Relaxed structures from a DFT study of these cases:
- off-center N on Si's site in TiSi2 (Fddd)
- interstitial N in TiSi2 (Fddd)
- off-center N on Ti's site in TiSi2 (Fddd)

They can include metastable forms and reference structures, such as a clean host or a free molecule. Learned potentials proposed many of the starting structures, and made any amorphous part.

A periodic cell (NSi128Ti64), relaxed in r2SCAN:
193
Lattice="9.5576 8.2293 8.5228 -9.5576 -8.2293 8.5228 9.5576 -8.2293 -8.5228" pbc="T T T"
Si 8.36 -9.001 -6.366
Ti 8.363 -6.172 -6.242
Si 4.775 -11.012 -4.254
Si 7.154 -9.577 -4.251
Ti 4.77 -8.236 -4.252
Ti 11.956 -4.108 -4.252
Ti 9.553 -8.222 -4.246
Si 7.134 -6.935 -4.187
Si 4.765 -5.461 -4.246
Si 9.592 -5.409 -4.187
Ti 7.172 -4.122 -4.246
Si 3.586 -13.068 -2.133
Ti 3.573 -10.295 -2.124
Si 5.961 -8.954 -2.118
Si 3.575 -7.513 -2.123
Si 8.369 -7.51 -2.108
Ti 5.96 -6.169 -2.11
Ti 10.766 -6.175 -2.11
Si 3.574 -4.838 -2.127
Si 8.357 -4.834 -2.108
Si 13.151 -4.831 -2.123
Si 5.973 -3.393 -2.127
Si 10.764 -3.39 -2.118
Ti 3.581 -2.059 -2.13
Ti 8.367 -2.058 -2.127
Si 2.378 -13.703 -0.007
Si 2.379 -11.027 0.008
Si 4.769 -9.577 0.004
Ti 2.38 -8.246 0.004
Ti 7.163 -8.234 0.001
Si -0.003 -6.898 0.001
Si 4.768 -6.899 0.002
Si 9.563 -6.889 0
Si 2.383 -5.461 -0.002
Si 7.163 -5.455 0
Si 11.958 -5.445 0.002
Ti -0.002 -4.118 0
Ti 4.775 -4.119 -0.007
Ti 9.562 -4.11 0.001
Ti 14.345 -4.098 0.004
Si 2.392 -2.787 0.002
Si 7.17 -2.775 -0.002
Si 11.957 -2.767 0.004
Si -0.003 -1.351 0.017
Si 4.786 -1.342 -0.002
Si 9.562 -1.333 0.001
Si 14.347 -1.316 0.008
Ti 2.396 -0.014 0.005
Ti 7.169 0 0
Si 3.585 -11.62 2.136
Ti 1.196 -10.28 2.137
Ti 5.971 -10.288 2.13
Si 3.581 -8.952 2.137
Si 8.359 -8.952 2.12
Si -1.192 -8.943 2.134
Si 1.194 -7.508 2.133
Si 5.96 -7.517 2.115
Ti -1.195 -6.172 2.131
Ti 3.577 -6.177 2.125
Ti 8.363 -6.172 2.102
Si 1.194 -4.843 2.13
Si 5.966 -4.839 2.113
Si 10.766 -4.827 2.115
Si -1.197 -3.401 2.134
Si 3.582 -3.402 2.123
Si 8.367 -3.392 2.12
Si 13.145 -3.392 2.137
Ti 1.199 -2.074 2.138
Ti 5.974 -2.061 2.126
Ti 10.755 -2.056 2.13
Ti 15.53 -2.064 2.137
Si 3.592 -0.732 2.136
Si 8.365 -0.719 2.13
Si 13.14 -0.724 2.136
Si 5.977 0.718 2.132
Si 10.751 0.721 2.133
Ti 3.59 2.058 2.134
Ti 8.363 2.057 2.131
Ti 13.136 2.057 2.134
Si 1.213 -13.062 2.163
Si -1.191 -11.572 2.157
Si 1.235 0.701 2.159
Si 15.513 0.718 2.163
Si 7.163 -6.874 4.204
Si 9.563 -5.47 4.204
Si 4.763 -5.435 4.237
Ti 7.154 -4.101 4.223
Si 4.763 -2.77 4.249
Si -4.775 -11.01 4.263
Si 0.015 -10.996 4.272
Si 4.783 -11.003 4.266
Si -2.385 -9.566 4.266
Si 2.394 -9.561 4.269
Si 7.17 -9.569 4.258
Ti -4.77 -8.237 4.255
Ti 0.004 -8.227 4.266
Ti 4.784 -8.221 4.262
Si -2.387 -6.893 4.263
Si 2.387 -6.887 4.261
Si -4.777 -5.457 4.261
Si -0.002 -5.451 4.263
Ti -2.393 -4.117 4.266
Ti 2.381 -4.107 4.255
Ti 11.941 -4.123 4.262
Si -0.004 -2.778 4.266
Si 9.556 -2.775 4.258
Si 2.386 -1.334 4.263
Si 7.164 -1.33 4.255
Si 11.942 -1.341 4.266
Ti 4.779 0.004 4.262
Ti 9.554 -0.004 4.262
Si 2.403 1.346 4.277
Si 7.168 1.34 4.26
Si 11.941 1.331 4.263
Si 4.785 2.784 4.263
Si 9.557 2.774 4.26
Ti 11.947 4.11 4.262
Si 8.349 -7.51 6.275
Ti 5.956 -6.178 6.319
Ti 10.77 -6.166 6.319
Si 8.377 -4.833 6.275
Ti 3.595 -10.278 6.399
Si -3.581 -8.949 6.393
Si 1.199 -8.944 6.397
Si 5.983 -8.947 6.401
Si -5.967 -7.508 6.386
Si -1.193 -7.508 6.394
Si 3.582 -7.505 6.39
Ti -3.583 -6.174 6.394
Ti 1.194 -6.17 6.394
Si -1.196 -4.836 6.394
Si 3.577 -4.836 6.386
Si -3.588 -3.4 6.397
Si 1.192 -3.395 6.393
Si 5.96 -3.374 6.366
Si 10.742 -3.396 6.401
Ti -1.199 -2.057 6.395
Ti 3.587 -2.056 6.393
Ti 8.356 -2.054 6.382
Si 1.195 -0.722 6.396
Si 5.975 -0.715 6.391
Si 10.744 -0.731 6.392
Si 3.595 0.723 6.396
Si 8.361 0.72 6.39
Ti 5.978 2.061 6.392
Ti 10.747 2.054 6.392
Si 8.365 3.394 6.39
Si 5.982 4.846 6.392
Si 10.75 4.83 6.391
Si 9.695 -7.111 8.317
Si 7.031 -5.233 8.317
Ti 2.399 -8.222 8.526
Ti 7.219 -8.132 8.525
Si -4.774 -6.9 8.527
Si 0.002 -6.891 8.524
Si 4.79 -6.871 8.516
Si -2.392 -5.453 8.524
Si 2.385 -5.444 8.527
Ti 9.507 -4.212 8.525
Ti -4.788 -4.122 8.526
Ti -0.001 -4.115 8.523
Ti 4.772 -4.1 8.528
Si -2.394 -2.782 8.524
Si 2.383 -2.772 8.521
Si 7.171 -2.763 8.54
Si 9.549 -1.355 8.523
Si -0.002 -1.34 8.521
Si 4.776 -1.327 8.525
Ti 2.393 0.004 8.516
Ti 7.17 0.003 8.523
Si 4.785 1.346 8.521
Si 7.171 2.783 8.524
Si 7.177 5.469 8.523
N 8.363 -6.172 8.92
Ti 1.194 -2.054 10.649
Si 3.586 -0.713 10.646
Si 1.202 0.725 10.635
Ti 3.592 2.062 10.648
Si -3.583 -4.835 10.655
Si 1.191 -4.833 10.655
Si 5.933 -4.816 10.682
Si -1.196 -3.396 10.653
Si 3.576 -3.382 10.659
Ti 5.97 -2.04 10.661
Si 5.975 0.729 10.652
Si 5.974 3.394 10.656
Ti 0.015 -0.014 12.746
Ti -2.386 -4.111 12.785
Si 0.004 -2.784 12.778
Si 2.405 -1.344 12.771
Si 2.405 1.32 12.76
Ti -1.188 -2.061 14.905
Si 1.208 -0.741 14.889

A periodic cell (NSi128Ti63), relaxed in r2SCAN:
192
Lattice="9.5576 8.2293 8.5228 -9.5576 -8.2293 8.5228 9.5576 -8.2293 -8.5228" pbc="T T T"
Si 8.364 -8.949 -6.398
Ti 8.365 -6.188 -6.405
Si 4.778 -11.005 -4.252
Si 7.173 -9.569 -4.265
Ti 4.785 -8.227 -4.261
Si 7.171 -6.891 -4.271
Si 9.568 -5.428 -4.277
Si 3.584 -13.053 -2.13
Ti 3.576 -10.294 -2.11
Si 5.98 -8.943 -2.137
Si 3.588 -7.519 -2.141
Si 8.369 -7.504 -2.135
Ti 5.981 -6.172 -2.136
Ti 10.751 -6.168 -2.131
Si 3.588 -4.829 -2.137
Si 8.361 -4.838 -2.124
Si 13.129 -4.83 -2.133
Si 5.981 -3.389 -2.137
Si 10.743 -3.385 -2.068
Ti 13.146 -2.066 -2.087
Ti 8.358 -2.049 -2.087
Si 2.41 -13.663 -0.013
Ti 4.781 -12.331 -0.011
Si 4.803 -9.591 -0.023
Ti 2.393 -8.198 -0.019
Ti 7.176 -8.225 -0.009
Si 4.78 -6.887 -0.007
Si 9.558 -6.892 -0.002
Si 7.164 -5.45 0.002
Si 11.945 -5.452 0.001
Si 2.386 -5.441 -0.01
Ti 4.776 -4.118 -0.003
Ti 9.548 -4.12 0.024
Ti 14.331 -4.111 0.001
Si 2.389 -2.774 -0.005
Si 7.163 -2.786 0.013
Si 11.941 -2.768 0.034
Si 4.781 -1.339 -0.001
Si 9.564 -1.347 0.034
Si 14.342 -1.328 0.013
Ti 2.395 -0.008 -0.007
Ti 7.173 -0.003 0.001
Ti 11.956 0.005 0.024
Si 2.304 -10.912 0.13
Si 0.085 -9.662 0.13
Si 1.217 -13.139 2.09
Si -1.274 -11.662 2.05
Si 3.622 -11.681 2.106
Ti 5.982 -10.29 2.122
Si -1.233 -8.892 2.106
Si 3.663 -8.911 2.05
Si 8.364 -8.946 2.125
Si 5.974 -7.506 2.119
Si 1.172 -7.434 2.09
Ti -1.196 -6.155 2.121
Ti 3.582 -6.156 2.118
Ti 8.363 -6.171 2.13
Si 1.188 -4.853 2.123
Si 5.973 -4.836 2.129
Si 10.754 -4.835 2.139
Si -1.193 -3.393 2.128
Si 3.583 -3.395 2.125
Si 8.363 -3.388 2.148
Si 13.147 -3.396 2.143
Ti 1.195 -2.057 2.126
Ti 5.973 -2.055 2.136
Ti 15.532 -2.059 2.136
Si 3.583 -0.721 2.128
Si 8.357 -0.719 2.143
Si 13.141 -0.727 2.148
Si 1.201 0.739 2.123
Si 5.977 0.724 2.129
Si 10.751 0.72 2.139
Si 15.532 0.721 2.129
Ti 3.585 2.041 2.121
Ti 8.364 2.057 2.132
Ti 13.142 2.056 2.13
Ti 10.752 -2.057 2.156
N 1.195 -10.287 3.543
Ti -2.361 -12.324 4.233
Ti 4.75 -8.25 4.233
Si 2.379 -6.916 4.246
Ti 2.35 -12.268 4.26
Si 4.76 -10.998 4.262
Si -2.371 -9.575 4.262
Si 7.171 -9.565 4.253
Ti 0.039 -8.305 4.26
Ti -4.774 -8.227 4.258
Ti 9.554 -8.23 4.257
Si -2.378 -6.901 4.254
Si 7.163 -6.894 4.254
Si -4.778 -5.451 4.261
Si 0.002 -5.461 4.261
Si 4.776 -5.453 4.252
Si 9.554 -5.453 4.261
Ti -2.388 -4.12 4.258
Ti 2.387 -4.116 4.256
Ti 7.162 -4.117 4.262
Ti 11.946 -4.115 4.265
Si 0.002 -2.778 4.257
Si 4.774 -2.775 4.258
Si 9.558 -2.783 4.283
Si 2.387 -1.337 4.257
Si 7.169 -1.339 4.271
Si 11.947 -1.331 4.283
Ti 0.003 0.002 4.256
Ti 4.777 0.005 4.258
Ti 9.558 0 4.265
Si 2.387 1.346 4.261
Si 7.167 1.336 4.261
Si 11.95 1.338 4.261
Si 4.767 2.786 4.254
Si 9.56 2.776 4.263
Si 14.341 2.779 4.254
Ti 7.163 4.112 4.258
Si -0.079 -11.108 4.351
Si 2.469 -9.465 4.351
Ti -5.972 -10.285 6.387
Si -3.581 -8.952 6.392
Si 5.966 -8.955 6.386
Si -5.973 -7.505 6.387
Si -1.182 -7.514 6.39
Si 3.586 -7.506 6.399
Si 8.359 -7.515 6.386
Ti -3.576 -6.176 6.386
Ti 1.196 -6.175 6.392
Ti 5.966 -6.172 6.387
Ti 10.752 -6.16 6.397
Si -1.19 -4.841 6.39
Si 3.578 -4.84 6.388
Si 8.359 -4.825 6.382
Si -3.58 -3.393 6.384
Si 1.196 -3.398 6.39
Si 5.967 -3.401 6.386
Si 10.775 -3.375 6.415
Ti -1.19 -2.057 6.388
Ti 3.58 -2.058 6.388
Ti 8.371 -2.05 6.412
Si 1.194 -0.717 6.39
Si 5.969 -0.722 6.384
Si 10.729 -0.74 6.415
Si 3.58 0.727 6.39
Si 8.363 0.71 6.392
Ti 10.752 2.045 6.397
Ti 5.965 2.062 6.386
Si 8.363 3.39 6.387
Si 5.971 4.837 6.392
Si 10.753 4.834 6.388
Si 1.204 -8.959 6.455
Ti 7.171 -8.226 8.52
Si -4.774 -6.898 8.515
Si 0.002 -6.892 8.524
Si 4.783 -6.894 8.525
Si 9.561 -6.903 8.513
Si -2.385 -5.454 8.52
Si 2.389 -5.452 8.521
Si 7.166 -5.457 8.516
Ti 0.001 -4.118 8.52
Ti 4.771 -4.119 8.514
Ti 9.554 -4.146 8.504
Si -2.377 -2.781 8.519
Si 2.387 -2.777 8.52
Si 7.144 -2.753 8.5
Si 0.002 -1.338 8.52
Si 4.766 -1.333 8.519
Ti 2.388 0.003 8.52
Ti 7.166 -0.013 8.512
Si 4.774 1.339 8.52
Si 9.537 1.319 8.51
Si 7.163 2.783 8.515
Ti 9.552 4.122 8.516
Si 7.166 5.453 8.522
Si 9.558 6.889 8.518
Si -3.59 -4.837 10.647
Si 5.973 -4.838 10.642
Si 3.583 -3.398 10.648
Ti 5.965 -2.054 10.645
Si 5.98 0.722 10.647
Si 1.194 -4.835 10.652
Si -1.193 -3.398 10.652
Ti 1.195 -2.057 10.651
Si 3.582 -0.717 10.652
Si 1.195 0.721 10.652
Ti 3.583 2.058 10.655
Si 5.97 3.391 10.652
Ti 2.393 -4.114 12.78
Si -0.001 -2.779 12.781
Si 4.776 -2.779 12.776
Si 2.39 -1.335 12.781
Si 2.387 1.338 12.786
Ti -1.196 -2.059 14.91
Si 1.194 -0.719 14.911

A periodic cell (NSi128Ti63), relaxed in r2SCAN:
192
Lattice="9.5576 8.2293 8.5228 -9.5576 -8.2293 8.5228 9.5576 -8.2293 -8.5228" pbc="T T T"
Si 8.358 -8.942 -6.395
Si 4.775 -11.01 -4.257
Si 7.167 -9.563 -4.262
Ti 4.775 -8.226 -4.255
Ti 9.56 -8.222 -4.265
Si 7.164 -6.892 -4.268
Si 9.563 -5.429 -4.272
Si 3.568 -13.025 -2.12
Ti 3.57 -10.315 -2.121
Si 5.958 -8.951 -2.127
Si 3.576 -7.519 -2.119
Si 8.361 -7.51 -2.129
Ti 5.976 -6.171 -2.134
Ti 10.75 -6.173 -2.136
Si 3.582 -4.834 -2.132
Si 8.359 -4.845 -2.127
Si 13.137 -4.84 -2.14
Si 5.973 -3.383 -2.133
Si 10.753 -3.4 -2.106
Ti 13.145 -2.07 -2.103
Ti 8.362 -2.048 -2.113
Si 2.425 -13.625 -0.033
Ti 0.004 -12.327 0.03
Si 4.738 -9.645 -0.008
Ti 2.374 -8.192 0.033
Ti 7.154 -8.241 -0.006
Si 4.776 -6.893 -0.006
Si 9.555 -6.889 -0.003
Si 7.163 -5.451 0.001
Si 2.382 -5.423 -0.005
Si 11.942 -5.449 -0.005
Ti 4.776 -4.116 -0.001
Ti 9.55 -4.116 0.006
Ti 14.328 -4.108 -0.007
Si 2.39 -2.765 -0.002
Si 7.166 -2.789 0.005
Si 11.941 -2.773 0.016
Si 4.781 -1.34 -0.001
Si 9.557 -1.345 0.021
Si 14.339 -1.328 0.004
Ti 7.178 -0.008 0
Ti 11.951 0 0.01
Si 0.017 -9.545 0.078
Si 1.628 -10.603 1.654
Ti -1.192 -14.409 2.119
Si 1.228 -13.185 2.085
Si -1.358 -11.695 2.065
Si 3.735 -11.726 2.134
Ti 5.99 -10.293 2.123
Si 3.692 -8.902 2.058
Si 8.364 -8.95 2.124
Si -1.28 -8.838 2.136
Si 5.983 -7.492 2.125
Si 1.15 -7.34 2.116
Ti 3.577 -6.158 2.118
Ti 8.359 -6.174 2.13
Ti -1.208 -6.12 2.131
Si 1.187 -4.811 2.129
Si 5.972 -4.837 2.13
Si 10.745 -4.84 2.129
Si -1.199 -3.375 2.128
Si 3.585 -3.392 2.128
Si 8.363 -3.391 2.141
Si 13.142 -3.391 2.132
Ti 5.978 -2.056 2.135
Ti 10.749 -2.063 2.142
Ti 15.528 -2.054 2.133
Ti 1.194 -2.047 2.127
Si 3.588 -0.711 2.124
Si 8.366 -0.726 2.146
Si 13.141 -0.726 2.14
Si 1.202 0.708 2.125
Si 5.985 0.713 2.129
Si 10.754 0.716 2.143
Si 15.524 0.721 2.13
Ti 8.373 2.049 2.137
Ti 13.136 2.052 2.136
N 1.209 -10.292 3.423
Ti -2.381 -12.332 4.25
Ti 4.755 -8.247 4.24
Ti 11.945 -4.126 4.249
Ti 2.374 -12.312 4.255
Si -0.096 -11.126 4.321
Si 4.774 -11.003 4.261
Si -2.388 -9.576 4.263
Si 7.173 -9.569 4.256
Ti 0.018 -8.258 4.251
Si -2.387 -6.888 4.256
Si 2.382 -6.905 4.253
Si 7.167 -6.898 4.26
Si -4.784 -5.451 4.266
Si 9.552 -5.458 4.263
Si 0.003 -5.446 4.266
Si 4.776 -5.448 4.254
Ti -2.387 -4.114 4.253
Ti 2.39 -4.105 4.262
Ti 7.166 -4.123 4.263
Si 0.001 -2.764 4.256
Si 4.779 -2.774 4.259
Si 9.568 -2.8 4.289
Si 2.393 -1.333 4.256
Si 7.175 -1.346 4.274
Si 11.952 -1.338 4.267
Ti 4.785 -0.003 4.259
Ti 9.571 -0.018 4.288
Si 2.396 1.341 4.258
Si 7.177 1.325 4.267
Si 11.949 1.328 4.273
Si 4.79 2.772 4.252
Si 9.565 2.772 4.268
Si 14.329 2.777 4.264
Ti 7.173 4.106 4.265
Ti 11.947 4.112 4.261
Si 2.47 -9.424 4.363
Ti -5.973 -10.286 6.389
Si 5.969 -8.955 6.388
Si -3.586 -8.947 6.393
Si 1.184 -8.946 6.427
Si -5.973 -7.505 6.384
Si -1.186 -7.506 6.388
Si 3.587 -7.499 6.399
Si 8.361 -7.51 6.387
Ti -3.575 -6.167 6.39
Ti 1.195 -6.169 6.392
Ti 5.969 -6.17 6.389
Ti 10.753 -6.169 6.395
Si -1.186 -4.832 6.388
Si 3.579 -4.837 6.391
Si 8.372 -4.817 6.398
Si -3.569 -3.39 6.377
Si 1.194 -3.393 6.39
Si 5.967 -3.404 6.386
Si 10.769 -3.39 6.394
Ti -1.191 -2.052 6.388
Ti 3.581 -2.056 6.386
Ti 8.372 -2.052 6.423
Si 1.194 -0.716 6.388
Si 5.972 -0.722 6.387
Si 3.584 0.725 6.387
Si 8.365 0.715 6.398
Ti 10.752 2.049 6.405
Ti 5.973 2.058 6.39
Si 8.367 3.388 6.392
Si 5.977 4.832 6.393
Si 10.754 4.837 6.391
Si 10.776 -0.791 6.455
Ti -7.162 -8.216 8.513
Ti 7.168 -8.219 8.521
Si -4.77 -6.903 8.51
Si 0.01 -6.9 8.525
Si 4.778 -6.894 8.526
Si 9.563 -6.885 8.514
Si -2.357 -5.467 8.515
Si 2.391 -5.451 8.524
Si 7.162 -5.454 8.519
Ti -4.718 -4.146 8.502
Ti 0.008 -4.119 8.52
Ti 4.771 -4.114 8.517
Si -2.373 -2.785 8.515
Si 2.386 -2.775 8.52
Si 7.132 -2.738 8.505
Si 0.002 -1.337 8.519
Si 4.758 -1.325 8.521
Ti 2.385 0.005 8.518
Ti 7.162 -0.002 8.52
Si 4.769 1.344 8.52
Si 9.527 1.344 8.519
Si 7.159 2.795 8.516
Ti 9.551 4.133 8.52
Si 7.163 5.463 8.522
Si 9.556 6.9 8.52
Ti -5.967 -6.175 10.638
Si -3.542 -4.863 10.647
Si 3.574 -3.396 10.649
Ti 5.947 -2.047 10.649
Si 1.195 -4.84 10.654
Si 5.951 -4.847 10.65
Si -1.184 -3.4 10.653
Ti 1.193 -2.056 10.652
Si 3.573 -0.713 10.653
Si 1.19 0.719 10.651
Si 5.965 0.741 10.65
Ti 3.578 2.065 10.653
Si 5.96 3.402 10.65
Si 0.001 -2.782 12.783
Si 4.765 -2.779 12.778
Si 2.388 -1.335 12.784
Ti -0.004 -0.002 12.782
Ti 4.777 0.005 12.783
Si 2.385 1.336 12.783
Ti -1.194 -2.057 14.912
Si 1.195 -0.719 14.913

A periodic cell (NSi127Ti64), relaxed in r2SCAN:
192
Lattice="9.5576 8.2293 8.5228 -9.5576 -8.2293 8.5228 9.5576 -8.2293 -8.5228" pbc="T T T"
Si 8.398 -8.878 -6.4
Si 4.789 -10.998 -4.269
Si 7.192 -9.555 -4.267
Ti 4.78 -8.226 -4.263
Si 7.165 -6.889 -4.263
Si 9.581 -5.496 -4.285
Ti 7.165 -4.118 -4.264
Ti 11.944 -4.135 -4.265
Si 3.593 -13.061 -2.135
Ti 3.587 -10.29 -2.133
Si 5.978 -8.952 -2.136
Si 3.583 -7.509 -2.132
Si 8.369 -7.504 -2.141
Ti 5.971 -6.172 -2.13
Ti 10.746 -6.157 -2.095
Si 3.581 -4.833 -2.131
Si 8.361 -4.838 -2.139
Si 13.148 -4.833 -2.132
Si 5.968 -3.396 -2.13
Si 10.755 -3.394 -2.131
Ti 8.365 -2.062 -2.132
Ti 13.142 -2.062 -2.131
Si 2.386 -13.649 -0.009
Ti -0.002 -12.355 0.006
Ti 4.782 -12.336 -0.01
Si 2.392 -11.018 -0.004
Si 0.002 -9.57 0.007
Si 4.779 -9.564 -0.004
Ti 2.391 -8.229 0.001
Ti 7.167 -8.228 -0.007
Si 0.001 -6.891 0.001
Si 4.778 -6.894 -0.001
Si 9.552 -6.896 0.011
Si 7.168 -5.45 -0.003
Si 11.958 -5.452 0.01
Si 2.386 -5.449 0
Ti 4.773 -4.115 0.001
Ti 9.558 -4.121 -0.003
Si 2.379 -2.79 -0.003
Si 7.169 -2.783 -0.002
Si 11.95 -2.776 0.001
Si 4.782 -1.34 0.002
Si 9.558 -1.339 0
Si 14.336 -1.334 0.001
Ti 7.165 0.004 0.003
Ti 11.945 -0.002 0
N 2.226 0.165 1.875
Ti -1.236 -14.377 2.123
Si 1.172 -13.097 2.137
Si -1.194 -11.622 2.138
Si 3.578 -11.648 2.129
Ti 1.194 -10.309 2.133
Ti 5.963 -10.304 2.126
Si 3.58 -8.966 2.13
Si 8.35 -8.953 2.126
Si -1.186 -8.945 2.135
Si 1.197 -7.509 2.131
Si 5.968 -7.518 2.125
Ti -1.185 -6.155 2.132
Ti 3.582 -6.174 2.128
Ti 8.358 -6.173 2.132
Si 1.204 -4.802 2.13
Si 5.973 -4.842 2.126
Si 10.756 -4.831 2.13
Si -1.172 -3.36 2.127
Si 3.579 -3.377 2.127
Si 8.369 -3.397 2.129
Si 13.147 -3.391 2.131
Ti 5.979 -2.068 2.134
Ti 10.754 -2.056 2.132
Ti 15.555 -2.036 2.128
Ti 1.241 -1.901 2.129
Si 8.366 -0.727 2.13
Si 13.141 -0.719 2.132
Si 5.96 0.696 2.139
Si 10.749 0.719 2.132
Si 15.527 0.731 2.128
Ti 3.478 1.896 2.14
Ti 8.352 2.051 2.129
Ti 13.135 2.06 2.131
Si 3.653 -0.846 2.262
Ti 9.548 -8.227 4.245
Si 0.025 -2.76 4.24
Si 4.774 2.76 4.245
Si 0.002 -11.015 4.264
Si 4.77 -11.02 4.262
Si -2.38 -9.563 4.263
Si 2.387 -9.573 4.26
Si 7.161 -9.569 4.251
Ti -4.771 -8.232 4.259
Ti 0.004 -8.221 4.264
Ti 4.774 -8.231 4.258
Si -2.383 -6.889 4.262
Si 2.391 -6.893 4.262
Si 7.157 -6.892 4.253
Si 4.774 -5.452 4.259
Si 9.554 -5.452 4.255
Si -4.77 -5.446 4.258
Si 0.01 -5.437 4.262
Ti -2.375 -4.103 4.255
Ti 2.397 -4.118 4.27
Ti 7.164 -4.114 4.257
Ti 11.951 -4.115 4.26
Si 4.785 -2.791 4.282
Si 9.557 -2.778 4.262
Si 7.175 -1.341 4.269
Si 11.949 -1.337 4.262
Ti 0.039 0.025 4.25
Ti 4.799 -0.006 4.32
Ti 9.558 -0.003 4.263
Si 7.17 1.334 4.267
Si 11.944 1.337 4.262
Si 9.555 2.776 4.257
Si 14.329 2.776 4.262
Ti 7.155 4.103 4.252
Ti 11.941 4.118 4.263
Si 2.397 -1.306 4.359
Si 2.451 1.324 4.413
Ti -5.977 -10.285 6.385
Si 1.193 -8.955 6.392
Si 5.968 -8.954 6.385
Si -3.58 -8.949 6.392
Si -5.967 -7.487 6.359
Si -1.193 -7.508 6.395
Si 3.581 -7.513 6.391
Si 8.354 -7.51 6.375
Ti -3.585 -6.171 6.393
Ti 1.197 -6.169 6.391
Ti 5.966 -6.172 6.384
Ti 10.754 -6.169 6.375
Si -1.192 -4.832 6.387
Si 3.584 -4.838 6.397
Si 8.358 -4.836 6.388
Si -3.578 -3.394 6.383
Si 1.194 -3.392 6.39
Si 5.983 -3.399 6.398
Si 10.749 -3.397 6.391
Ti -1.183 -2.056 6.385
Ti 3.595 -2.064 6.425
Ti 8.368 -2.061 6.398
Si 1.185 -0.71 6.435
Si 5.988 -0.732 6.418
Si 10.754 -0.724 6.394
Si 8.367 0.717 6.397
Ti 5.976 2.055 6.397
Ti 10.75 2.059 6.392
Si 8.36 3.393 6.384
Si 5.975 4.836 6.388
Si 10.743 4.837 6.389
Si 3.606 0.703 6.457
Ti -7.186 -8.214 8.518
Ti 7.154 -8.223 8.511
Si -4.776 -6.887 8.515
Si 0.001 -6.893 8.523
Si 4.768 -6.886 8.52
Si 9.49 -6.863 8.458
Si -2.388 -5.451 8.519
Si 2.384 -5.45 8.524
Si 7.149 -5.442 8.513
Ti -0.003 -4.114 8.522
Ti 4.774 -4.108 8.524
Si -2.392 -2.777 8.514
Si 2.381 -2.775 8.532
Si 7.169 -2.771 8.531
Si -0.011 -1.341 8.532
Si 4.784 -1.331 8.544
Ti 7.175 0.004 8.534
Si 4.797 1.349 8.544
Si 7.175 2.788 8.521
Ti 4.785 4.12 8.525
Ti 9.558 4.109 8.517
Si 7.174 5.45 8.52
Si 9.543 6.906 8.502
Ti 2.389 -0.001 8.555
Si -3.592 -4.849 10.641
Si -1.206 -3.402 10.649
Si 1.188 -4.835 10.654
Si 5.956 -4.825 10.655
Si 3.577 -3.392 10.657
Ti 1.188 -2.057 10.654
Ti 5.977 -2.054 10.662
Si 3.59 -0.716 10.663
Si 1.189 0.722 10.657
Si 5.984 0.727 10.662
Ti 3.59 2.063 10.656
Si 5.984 3.408 10.654
Si -0.012 -2.78 12.777
Si 4.775 -2.778 12.784
Si 2.389 -1.337 12.776
Si 2.386 1.339 12.772
Ti -1.198 -2.053 14.911
Si 1.176 -0.733 14.877
